Relaxed crystal structures

Zn4SnP4 (P-4m2), relaxed in r2SCAN:
{"group": "P-4m2", "cell": {"a": 8.009, "c": 11.301}, "sites": [["Zn", "4j", 0.2463, 0, 0.8752], ["Zn", "4k", 0.2464, 0.5, 0.8709], ["Zn", "4k", 0.2539, 0.5, 0.1212], ["Zn", "4k", 0.247, 0.5, 0.3777], ["Sn", "4j", 0.249, 0, 0.3745], ["P", "4h", 0.2496, 0.2496, 0], ["P", "4i", 0.2598, 0.2598, 0.5], ["P", "2e", 0, 0, 0.2379], ["P", "2f", 0.5, 0.5, 0.252], ["P", "2g", 0, 0.5, 0.2451], ["P", "2g", 0, 0.5, 0.759]]}

Zn3P2 (I-42d), relaxed in r2SCAN:
{"group": "I-42d", "cell": {"a": 5.687, "c": 11.181}, "sites": [["Zn", "4a", 0, 0, 0], ["Zn", "8c", 0, 0, 0.2538], ["P", "8d", 0.2461, 0.25, 0.125]]}

Zn3InP3 (P42/nmc), relaxed in r2SCAN:
{"group": "P4_2/nmc", "origin": 1, "cell": {"a": 8.135, "c": 17.367}, "sites": [["Zn", "16h", 0.2505, 0.2844, 0.1563], ["Zn", "4c", 0, 0, 0.1899], ["Zn", "4d", 0, 0.5, 0.3095], ["In", "2a", 0, 0, 0], ["In", "2b", 0, 0, 0.5], ["In", "4d", 0, 0.5, 0.0028], ["P", "8g", 0, 0.2464, 0.0912], ["P", "8g", 0, 0.2536, 0.4107], ["P", "8g", 0, 0.2496, 0.7478]]}

Zn16SnP12 (C2/c), relaxed in r2SCAN:
{"group": "C2/c", "cell": {"a": 11.365, "b": 11.399, "c": 16.998, "beta": 90.25}, "sites": [["Zn", "4e", 0, 0.2708, 0.25], ["Zn", "4e", 0, 0.0306, 0.25], ["Zn", "8f", 0.7471, -0.0046, 0.7531], ["Zn", "8f", 0.9782, 0.0047, 0.9139], ["Zn", "8f", 0.2348, 0.2508, 0.909], ["Zn", "8f", 0.7711, 0.2211, 0.9002], ["Zn", "8f", 0.0254, 0.4751, 0.8999], ["Zn", "8f", 0.014, 0.7474, 0.9223], ["Zn", "8f", 0.2703, 0.9973, 0.948], ["Sn", "4e", 0, 0.7431, 0.25], ["P", "8f", 0.8727, 0.864, 0.835], ["P", "8f", 0.1262, 0.6187, 0.832], ["P", "8f", 0.1195, 0.1118, 0.8321], ["P", "8f", 0.8657, 0.3781, 0.8364], ["P", "8f", 0.1289, 0.8779, -0.0028], ["P", "8f", 0.3839, 0.1414, 0.0018]]}

Zn15In2P12 (C2/c), relaxed in r2SCAN:
{"group": "C2/c", "cell": {"a": 11.373, "b": 11.478, "c": 17.143, "beta": 90.05}, "sites": [["In", "4e", 0, 0.274, 0.25], ["Zn", "4e", 0, 0.0096, 0.25], ["Zn", "8f", 0.7448, -0.0023, 0.7515], ["Zn", "8f", 0.9869, 0.0104, 0.9126], ["Zn", "8f", 0.2336, 0.2601, 0.9071], ["Zn", "8f", 0.7714, 0.2265, 0.9024], ["Zn", "8f", 0.0182, 0.4729, 0.9063], ["Zn", "8f", 0.01, 0.7524, 0.9316], ["Zn", "8f", 0.2574, 1.0041, 0.937], ["In", "4e", 0, 0.7357, 0.25], ["P", "8f", 0.8751, 0.8715, 0.835], ["P", "8f", 0.1298, 0.6119, 0.841], ["P", "8f", 0.1256, 0.1167, 0.8314], ["P", "8f", 0.8642, 0.3803, 0.8381], ["P", "8f", 0.1289, 0.8807, 0.0002], ["P", "8f", 0.3776, 0.1374, -0.0003]]}

Zn3In3Sn2P6 (I-43m), relaxed in r2SCAN:
{"group": "I-43m", "cell": {"a": 10.979}, "sites": [["Zn", "12e", 0.2186, 0, 0], ["In", "12d", 0.25, 0.5, 0], ["Sn", "8c", 0.2749, 0.2749, 0.2749], ["P", "24g", 0.1192, 0.1192, 0.3505]]}

Zn15In2P12 (F222), relaxed in r2SCAN:
{"group": "F222", "cell": {"a": 11.448, "b": 11.455, "c": 34.352}, "sites": [["Zn", "16k", 0.9771, 0.2737, 0.0792], ["Zn", "16k", 0.2318, 0.5177, 0.0799], ["Zn", "8g", 0, 0, 0.0962], ["Zn", "8h", 0.25, 0.25, 0.0959], ["Zn", "8h", 0.25, 0.25, 0.6616], ["Zn", "8g", 0, 0, 0.6616], ["Zn", "16k", 0.0113, 0.2387, 0.1689], ["Zn", "16k", 0.2743, 0.4748, 0.1773], ["Zn", "4c", 0.25, 0.25, 0.25], ["Zn", "4d", 0.25, 0.25, 0.75], ["Zn", "8g", 0, 0, 0.2491], ["Zn", "8j", -0.0023, 0.25, 0.25], ["In", "4a", 0, 0, 0], ["In", "4b", 0, 0, 0.5], ["In", "8h", 0.25, 0.25, 0.9989], ["P", "16k", 0.8766, 0.124, 0.0465], ["P", "16k", 0.1261, 0.3736, 0.0456], ["P", "16k", 0.1275, 0.1232, 0.1276], ["P", "16k", 0.8735, 0.377, 0.1277], ["P", "16k", 0.8747, 0.1287, 0.2087], ["P", "16k", 0.121, 0.375, 0.2098]]}
